Relaxed surfaces of NiIn3 (Cm)

Miller indices refer to the conventional cell with roughly a = 12.9 Å, b = 4.4 Å, c = 9.1 Å, beta = 90.2°. A slab's termination, or an adsorbate's site, needn't be the most stable one. Unless it was free, the lattice is the bulk crystal's, which may come from another functional.

A (001) slab (9 In and 3 Ni atoms), relaxed in RPBE with the first 7 atoms held:
12
Lattice="4.4948 0 0 -2.2474 6.6029 0 0 0 22.602" pbc="T T F"
In 2.247 3.394 6.314
In 0 1.176 6.458
In 0 6.523 8.029
Ni 2.247 4.99 8.415
In 0 3.631 8.928
Ni 2.247 2.339 9.506
In 0 0.718 10.036
In 2.247 4.389 11.215
In 2.247 1.354 12.016
Ni 2.247 6.529 12.713
In 0 5.246 13.607
In 0 2.133 14.173

A (001) slab (9 In and 3 Ni atoms), relaxed in RPBE with the first 7 atoms held:
12
Lattice="4.4948 0 0 -2.2474 6.6029 0 0 0 22.602" pbc="T T F"
In 0 2.154 5.924
In 0 5.262 6.535
Ni 2.247 6.561 7.403
In 2.247 1.403 8.082
In 2.247 4.444 8.946
In 0 0.718 10.066
Ni 2.247 2.339 10.596
In 0 3.56 11.319
Ni 2.247 5.012 11.587
In 0 6.521 12.053
In 0 1.164 13.688
In 2.247 3.464 13.817

A (001) slab with H added as an adsorbate (1 H, 18 In and 6 Ni atoms), relaxed in RPBE with the first 14 atoms held:
25
Lattice="2.2474 6.6029 0 -8.9896 0 0 0 0 22.602" pbc="T T F"
In -6.742 3.394 6.314
In -2.247 3.394 6.314
In -4.495 1.176 6.458
In 0 1.176 6.458
In -4.495 6.523 8.029
In 0 6.523 8.029
Ni -6.742 4.99 8.415
Ni -2.247 4.99 8.415
In -4.495 3.631 8.928
In 0 3.631 8.928
Ni -6.742 2.339 9.506
Ni -2.247 2.339 9.506
In -4.495 0.718 10.036
In 0 0.718 10.036
In -6.748 4.409 11.165
In -2.254 4.406 11.197
In -6.736 1.415 12.031
In -2.245 1.367 12.009
Ni 2.227 6.543 12.707
Ni -2.242 6.51 12.817
In 0.049 5.175 13.542
In -4.549 5.28 13.53
In -4.456 2.243 14.082
In -0.028 2.122 14.192
H -2.069 6.066 14.281

A (001) slab with H added as an adsorbate (1 H, 18 In and 6 Ni atoms), relaxed in RPBE with the first 14 atoms held:
25
Lattice="2.2474 6.6029 0 -8.9896 0 0 0 0 22.602" pbc="T T F"
In -4.495 2.154 5.924
In 0 2.154 5.924
In -4.495 5.262 6.535
In 0 5.262 6.535
Ni -6.742 6.561 7.403
Ni -2.247 6.561 7.403
In -6.742 1.403 8.082
In -2.247 1.403 8.082
In -6.742 4.444 8.946
In -2.247 4.444 8.946
In -4.495 0.718 10.066
In 0 0.718 10.066
Ni -6.742 2.339 10.596
Ni -2.247 2.339 10.596
In -0.012 3.648 11.059
In -4.481 3.525 11.48
Ni -6.752 4.981 11.641
Ni -2.249 4.963 11.598
In -6.756 0.019 12.095
In -0.036 6.539 12.099
H -6.725 5.818 12.913
In -1.66 2.55 13.519
In -7.186 3.024 13.531
In -2.446 5.313 14.291
In -4.603 1.696 14.417

A (001) slab (18 In and 6 Ni atoms), relaxed in RPBE with the first 14 atoms held:
24
Lattice="2.2474 6.6029 0 -8.9896 0 0 0 0 22.602" pbc="T T F"
In -6.742 3.394 6.314
In -2.247 3.394 6.314
In -4.495 1.176 6.458
In 0 1.176 6.458
In -4.495 6.523 8.029
In 0 6.523 8.029
Ni -6.742 4.99 8.415
Ni -2.247 4.99 8.415
In -4.495 3.631 8.928
In 0 3.631 8.928
Ni -6.742 2.339 9.506
Ni -2.247 2.339 9.506
In -4.495 0.718 10.036
In 0 0.718 10.036
In -6.754 4.397 11.204
In -2.262 4.4 11.204
In -6.739 1.38 12.019
In -2.241 1.381 12.023
Ni -6.747 6.538 12.706
Ni -2.252 6.54 12.709
In -4.503 5.242 13.586
In -0.008 5.24 13.582
In -4.493 2.125 14.194
In 0.016 2.117 14.208
